Relaxed structures: I-43d Bi4Ge3O12(100) on Fm-3m PbTe(100)

1 cell of Bi4Ge3O12(100) on 5 of PbTe(100), with [001] along [01-3]; the film is strained by −1.7% and −1.7% in the plane and +1.1% along its normal. The learned potential PET-MAD placed the film on the substrate, for up to three pairs of terminations. DFT then relaxed up to 6 Å on each side of the interface, with the rest of the substrate held and the rest of the film rigid, and the same atoms of each slab alone.

The interface (28 Bi, 21 Ge, 84 O, 35 Pb and 35 Te atoms), relaxed in r2SCAN+rVV10:
203
Lattice="4.6017 9.2034 0 -9.2034 4.6017 0 0 0 56" pbc="T T F"
Te -2.306 2.303 7.171
Te -6.907 6.905 7.171
Te -2.306 6.905 7.171
Te 2.296 6.905 7.171
Te -2.306 11.506 7.171
Pb -0.006 0.011 7.321
Pb -4.607 4.613 7.321
Pb -0.006 4.613 7.321
Pb -4.607 9.214 7.321
Pb -0.006 9.214 7.321
Pb -2.298 2.302 10.293
Pb -6.9 6.903 10.293
Pb -2.298 6.903 10.293
Pb 2.304 6.903 10.293
Pb -2.298 11.505 10.293
Te -4.602 4.597 10.393
Te 0 4.597 10.393
Te -4.602 9.199 10.393
Te 0 9.199 10.393
Te -4.602 13.801 10.393
Pb 0 0 13.686
Te -2.301 2.301 13.686
Pb -4.602 4.602 13.686
Pb 0 4.602 13.686
Te -6.902 6.902 13.686
Te -2.301 6.902 13.686
Te 2.301 6.902 13.686
Pb -4.602 9.203 13.686
Pb 0 9.203 13.686
Te -2.301 11.504 13.686
Te 0 0 16.94
Pb -2.301 2.301 16.94
Te -4.602 4.602 16.94
Te 0 4.602 16.94
Pb -6.902 6.902 16.94
Pb -2.301 6.902 16.94
Pb 2.301 6.902 16.94
Te -4.602 9.203 16.94
Te 0 9.203 16.94
Pb -2.301 11.504 16.94
Pb 0 0 20.194
Te -2.301 2.301 20.194
Pb -4.602 4.602 20.194
Pb 0 4.602 20.194
Te -6.902 6.902 20.194
Te -2.301 6.902 20.194
Te 2.301 6.902 20.194
Pb -4.602 9.203 20.194
Pb 0 9.203 20.194
Te -2.301 11.504 20.194
Pb -2.395 2.306 23.349
Pb -2.377 6.884 23.287
Te -0.054 0.054 23.447
Te -4.628 4.64 23.388
Te -4.665 9.247 23.428
Pb -2.333 11.551 23.408
Pb -6.974 6.881 23.477
Te -0.061 9.263 23.471
Te -0.057 4.654 23.574
Pb 2.193 7.064 23.625
Pb -4.725 9.419 26.421
Te -2.41 11.486 26.479
Te -6.975 7.011 26.61
Te -1.906 7.352 26.568
Pb 0.147 4.767 26.72
Te 2.334 7.079 26.815
Pb -9.052 4.634 26.925
Pb -4.899 4.625 26.941
Te -2.282 2.751 27.383
Pb 0.182 9.591 27.635
O -4.026 5.683 28.852
Ge -2.648 6.774 28.903
O -5.664 3.736 28.987
O -8.495 4.672 29.262
O -3.301 8.117 29.802
Bi -5.807 8.26 29.77
O -0.677 9.52 29.809
Bi -2.999 10.352 29.805
Ge -6.879 4.413 30.011
O -1.706 5.709 29.991
Bi -3.152 3.959 30.057
O 1.402 4.388 30.136
O -5.133 10.254 30.077
O 1.952 9.94 30.352
O -1.098 3.095 30.746
O -6.535 5.881 30.91
Bi -0.63 0.907 30.963
O -2.601 12.253 31.11
Ge 0.42 9.607 31.17
Ge 0.303 3.948 31.387
O -5.556 8.209 31.905
O -2.856 9.721 31.906
O 0.513 8.058 32.008
Bi 2.2 6.661 32.235
Bi -1.603 6.772 32.256
O 0.133 5.38 32.392
O -0.008 10.785 32.41
O 0.754 2.699 32.578
O -2.71 4.924 32.595
O 3.288 8.578 32.673
Ge -4.247 9.04 32.734
Bi -6.513 6.312 33.068
Bi -1.957 11.677 33.112
O -5.261 4.205 33.212
O -7.908 4.639 33.252
O -3.505 7.753 33.648
O -5.08 10.317 33.594
Ge -3.69 4.431 33.958
Ge 4.361 9.002 34.015
O -1.175 6.631 34.426
O 1.8 6.852 34.361
O -1.023 1.183 34.735
O -2.923 3.045 34.74
Bi -0.438 3.29 34.863
Bi 1.098 10.14 34.865
O -3.999 5.536 35.306
Ge 0.328 6.713 35.308
O -7.694 6.99 35.309
O -0.85 11.042 35.311
O -4.548 12.497 35.31
Bi -3.097 7.481 35.754
Bi -5.448 10.548 35.753
O -5.203 8.067 35.882
O -3.341 9.966 35.877
O 0.452 5.229 36.232
O 0.206 8.197 36.233
Ge -6.579 7.286 36.631
Ge -1.966 10.744 36.631
O -0.749 2.951 37.02
O 1.415 10.472 37.019
O -6.349 5.732 37.398
O -2.199 12.296 37.401
Bi -8.505 4.441 37.519
Bi -4.646 4.384 37.518
O -3.579 6.238 37.943
O -4.964 11.787 37.943
Ge -1.97 2.113 37.954
O -7.048 8.326 37.964
O -1.498 9.706 37.966
Bi 0.299 4.783 38.391
Bi 0.358 8.643 38.391
O 1.647 6.487 38.511
O -0.991 6.94 38.51
O -1.132 0.893 38.89
O -2.813 3.333 38.886
Ge -2.544 6.708 39.278
Ge 3.201 6.72 39.278
O -8.06 4.286 39.677
O -5.092 4.538 39.674
O -3.324 8.085 40.026
O -5.224 9.947 40.031
Bi -5.805 7.839 40.156
Bi -2.739 10.192 40.154
O 1.451 4.14 40.602
Ge -6.575 4.412 40.599
O -2.247 5.595 40.601
O 2.904 7.837 40.597
O -0.792 9.291 40.599
Bi -0.796 0.579 41.045
Bi -3.147 3.645 41.044
O -1.04 3.063 41.169
O 1.699 10.368 41.173
O -6.697 5.896 41.523
O -1.848 12.131 41.523
Ge 0.33 3.876 41.906
Ge 0.318 9.595 41.917
O -3.091 9.901 42.267
O -5.436 8.103 42.36
O 0.116 5.467 42.563
Bi -1.651 6.748 42.783
O 0.502 8.103 42.81
Bi 2.254 6.797 42.879
O -2.764 4.884 43.11
O 0.795 2.924 43.314
Ge -4.28 9.068 43.257
O -0.161 10.59 43.306
O 3.131 8.783 43.431
O -5.31 4.155 43.606
Bi -6.522 6.305 43.667
Bi -2.149 11.754 43.679
O -7.961 4.617 43.762
O -5.036 10.43 44.069
O -3.225 7.999 44.167
Ge -3.809 4.447 44.473
Ge 4.338 9.124 44.713
O -1.269 6.205 44.828
O 1.726 6.659 44.981
O -2.897 3.144 45.211
Bi -0.656 3.588 45.184
Bi 0.881 9.99 45.215
O -0.704 1.422 45.496
O -4.413 5.669 45.525
Ge 0.137 6.626 45.827
O -5.468 8.298 45.794
O -0.838 11.078 45.875
O -4.609 12.467 45.852
Bi -3.607 7.525 46.22
Bi -5.543 10.495 46.208
O -0.142 8.31 46.263
O -3.306 9.936 46.446
O 0.225 5.134 46.724
Ge -1.842 10.483 47.2
O -1.474 10.493 48.788

The strained slab of I-43d Bi4Ge3O12(100) alone (28 Bi, 21 Ge and 84 O atoms), relaxed in r2SCAN+rVV10:
133
Lattice="4.6017 9.2034 0 -9.2034 4.6017 0 0 0 35.84" pbc="T T F"
O -2.679 6.25 7.108
Ge -2.842 6.706 8.662
O -8.279 4.632 9.184
O -3.452 8.181 9.336
O -5.086 4.993 9.598
Bi -5.859 8.455 9.678
Bi -2.891 10.395 9.673
O -2.324 5.734 10.046
O -0.898 9.507 9.99
Ge -6.765 4.714 10.056
O -5.077 10.304 10.17
O 1.509 4.665 10.414
O 1.877 10.095 10.39
Bi -0.58 0.929 10.736
O -1.049 3.184 10.657
Bi -3.39 3.999 10.665
O -2.129 12.326 10.9
O -7.161 6.128 11.051
Ge 0.349 9.718 11.157
Ge 0.255 4.066 11.43
O -5.327 8.023 11.698
O -2.918 9.85 11.803
O 0.428 8.216 12.118
Bi 2.128 6.777 12.208
Bi -1.633 7.011 12.225
O -0.031 5.552 12.33
O 0.015 10.938 12.43
O -2.783 5.01 12.586
O 3.354 8.647 12.57
Ge -4.305 9.127 12.609
O 0.682 2.976 12.764
Bi -1.968 11.788 12.994
O -5.276 4.343 13.065
Bi -6.631 6.496 13.103
O -7.911 4.737 13.307
O -5.282 10.274 13.508
O -3.483 7.949 13.625
Ge -3.786 4.524 13.966
Ge 4.308 9.115 13.978
O 1.724 6.954 14.349
O -1.262 6.753 14.38
O -1.112 1.282 14.707
O -3.012 3.145 14.713
Bi -0.527 3.389 14.836
Bi 1.009 10.24 14.837
O -4.088 5.636 15.279
Ge 0.239 6.813 15.281
O -7.783 7.09 15.281
O -0.939 11.142 15.284
O -4.637 12.597 15.283
Bi -3.186 7.581 15.727
Bi -5.536 10.648 15.725
O -5.292 8.167 15.855
O -3.429 10.066 15.85
O 0.364 5.329 16.204
O 0.117 8.297 16.205
Ge -6.668 7.386 16.603
Ge -2.054 10.844 16.604
O -0.838 3.051 16.992
O 1.326 10.572 16.991
O -6.438 5.832 17.371
O -2.287 12.396 17.373
Bi -8.594 4.541 17.491
Bi -4.734 4.484 17.49
Ge -2.059 2.213 17.927
O -3.667 6.338 17.915
O -7.136 8.426 17.936
O -1.587 9.806 17.938
O -5.053 11.887 17.915
Bi 0.211 4.883 18.363
Bi 0.27 8.743 18.363
O 1.558 6.587 18.483
O -1.079 7.04 18.483
O -1.22 0.993 18.862
O -2.901 3.433 18.859
Ge -2.632 6.808 19.251
Ge 3.112 6.82 19.25
O -8.149 4.386 19.65
O -5.18 4.638 19.647
O -3.413 8.185 19.998
O -5.313 10.047 20.004
Bi -5.894 7.939 20.128
Bi -2.828 10.292 20.127
O 1.362 4.24 20.574
Ge -6.663 4.512 20.572
O -2.336 5.694 20.574
O 2.815 7.936 20.57
O -0.88 9.391 20.572
Bi -0.885 0.679 21.018
Bi -3.235 3.745 21.016
O -1.129 3.163 21.141
O 1.611 10.467 21.146
O -6.785 5.996 21.496
O -1.937 12.231 21.495
Ge 0.242 3.976 21.879
Ge 0.229 9.695 21.89
O -3.18 10.001 22.239
O -5.524 8.203 22.333
O 0.027 5.567 22.536
Bi -1.74 6.848 22.756
O 0.413 8.203 22.782
Bi 2.166 6.897 22.852
O -2.852 4.984 23.083
Ge -4.369 9.168 23.23
O 0.707 3.024 23.287
O -0.25 10.69 23.279
O 3.042 8.883 23.403
O -5.399 4.255 23.578
Bi -6.61 6.405 23.64
O -8.05 4.717 23.734
Bi -2.237 11.854 23.652
O -5.124 10.53 24.041
O -3.313 8.099 24.14
Ge -3.898 4.547 24.446
Ge 4.249 9.224 24.685
O -1.358 6.305 24.801
O 1.638 6.759 24.953
O -2.985 3.244 25.183
Bi -0.745 3.688 25.156
Bi 0.793 10.09 25.187
O -0.793 1.522 25.468
O -4.502 5.769 25.497
Ge 0.048 6.726 25.8
O -5.557 8.398 25.767
O -0.927 11.177 25.848
O -4.698 12.567 25.824
Bi -3.696 7.625 26.193
O -0.23 8.41 26.236
Bi -5.631 10.595 26.181
O -3.394 10.036 26.418
O 0.136 5.234 26.697
Ge -1.93 10.583 27.172
O -1.563 10.593 28.76
